Relaxed structures from a DFT study of MoOCl4 adsorbed on bare α-MoO3(010)

They can include metastable forms and reference structures, such as a clean host or a free molecule. Learned potentials proposed many of the starting structures, and made any amorphous part.

A slab (Cl4Mo19O55), relaxed in r2SCAN+rVV10 with the first 27 atoms held:
78
Lattice="11.0355 0 0 0 11.7096 0 0 0 27" pbc="T T F"
O 2.753 3.767 5
O 6.432 3.767 5
O 10.111 3.767 5
O 2.753 7.671 5
O 6.432 7.671 5
O 10.111 7.671 5
O 2.753 11.574 5
O 6.432 11.574 5
O 10.111 11.574 5
Mo 2.754 3.602 6.657
Mo 6.432 3.602 6.657
Mo 10.111 3.602 6.657
Mo 2.754 7.505 6.657
Mo 6.432 7.505 6.657
Mo 10.111 7.505 6.657
Mo 2.754 11.409 6.657
Mo 6.432 11.409 6.657
Mo 10.111 11.409 6.657
O 2.754 1.868 6.876
O 6.432 1.868 6.876
O 10.111 1.868 6.876
O 2.754 5.771 6.876
O 6.432 5.771 6.876
O 10.111 5.771 6.876
O 2.754 9.674 6.876
O 6.432 9.674 6.876
O 10.111 9.674 6.876
O 0.915 0.001 7.218
O 0.915 3.898 7.193
O 4.593 3.899 7.193
O 8.272 3.899 7.192
O 0.915 7.805 7.192
O 4.593 7.804 7.192
O 8.271 7.803 7.192
O 4.589 11.706 7.186
O 8.275 11.705 7.186
O 2.753 3.897 9.031
O 6.432 3.893 9.034
O 10.112 3.897 9.031
O 2.756 7.8 9.031
O 6.432 7.803 9.032
O 10.109 7.8 9.031
O 2.754 11.703 9.027
O 6.432 11.706 9.009
O 10.111 11.704 9.026
O 0.915 2.023 9.331
O 4.588 2.023 9.343
O 8.276 2.023 9.343
O 0.915 5.936 9.331
O 4.594 5.928 9.347
O 8.27 5.928 9.347
O 0.914 9.83 9.346
O 4.592 9.835 9.343
O 8.273 9.835 9.343
Mo 0.914 0.293 9.517
Mo 4.601 0.288 9.569
Mo 8.264 0.288 9.568
Mo 0.915 4.204 9.565
Mo 4.593 4.193 9.572
Mo 8.272 4.193 9.571
Mo 0.914 8.095 9.57
Mo 4.592 8.099 9.571
Mo 8.272 8.099 9.57
O 0.914 0.118 11.193
O 4.648 0.127 11.223
O 8.217 0.127 11.223
O 0.914 4.046 11.221
O 4.593 4.03 11.229
O 8.272 4.03 11.228
O 0.914 7.918 11.225
O 4.594 7.938 11.228
O 8.271 7.938 11.227
Cl 2.516 10.19 13.135
Cl 10.349 10.19 13.136
Cl 2.513 1.685 13.193
Cl 10.352 1.685 13.194
Mo 0.915 0.073 13.609
O 0.916 0.044 15.26

A slab (Cl4Mo19O55), relaxed in r2SCAN+rVV10 with the first 27 atoms held:
78
Lattice="11.0355 0 0 0 11.7096 0 0 0 27" pbc="T T F"
O 2.753 3.767 5
O 6.432 3.767 5
O 10.111 3.767 5
O 2.753 7.671 5
O 6.432 7.671 5
O 10.111 7.671 5
O 2.753 11.574 5
O 6.432 11.574 5
O 10.111 11.574 5
Mo 2.754 3.602 6.657
Mo 6.432 3.602 6.657
Mo 10.111 3.602 6.657
Mo 2.754 7.505 6.657
Mo 6.432 7.505 6.657
Mo 10.111 7.505 6.657
Mo 2.754 11.409 6.657
Mo 6.432 11.409 6.657
Mo 10.111 11.409 6.657
O 2.754 1.868 6.876
O 6.432 1.868 6.876
O 10.111 1.868 6.876
O 2.754 5.771 6.876
O 6.432 5.771 6.876
O 10.111 5.771 6.876
O 2.754 9.674 6.876
O 6.432 9.674 6.876
O 10.111 9.674 6.876
O 0.914 3.901 7.19
O 4.593 3.901 7.19
O 8.271 3.9 7.193
O 0.917 7.806 7.2
O 4.59 7.806 7.2
O 8.271 7.803 7.186
O 0.917 11.702 7.198
O 4.59 11.702 7.198
O 8.271 11.707 7.189
O 2.754 3.895 9.023
O 6.434 3.895 9.028
O 10.11 3.895 9.028
O 6.436 7.8 9.013
O 10.107 7.8 9.013
O 6.434 11.705 9.02
O 10.109 11.705 9.02
O 2.754 7.808 9.052
O 2.754 11.699 9.067
O 0.917 2.028 9.315
O 4.591 2.028 9.316
O 8.271 2.026 9.344
O 0.915 5.925 9.325
O 4.593 5.925 9.325
O 8.272 5.929 9.339
O 8.271 9.833 9.334
O 0.903 9.833 9.383
O 4.604 9.833 9.383
Mo 0.908 0.298 9.572
Mo 4.6 0.298 9.572
Mo 8.271 0.291 9.563
Mo 0.915 4.192 9.558
Mo 4.592 4.192 9.558
Mo 8.271 4.195 9.565
Mo 0.907 8.093 9.568
Mo 4.601 8.093 9.568
Mo 8.272 8.098 9.558
O 8.271 0.121 11.22
O 0.849 0.185 11.233
O 4.659 0.185 11.233
O 0.92 4.03 11.217
O 4.588 4.03 11.217
O 8.272 4.034 11.223
O 0.851 7.879 11.22
O 4.656 7.879 11.22
O 8.272 7.936 11.216
O 2.754 9.893 11.882
Mo 2.753 9.886 13.54
Cl 2.754 0.383 14.13
Cl 2.751 7.676 14.112
Cl 0.525 9.886 14.057
Cl 4.98 9.883 14.059
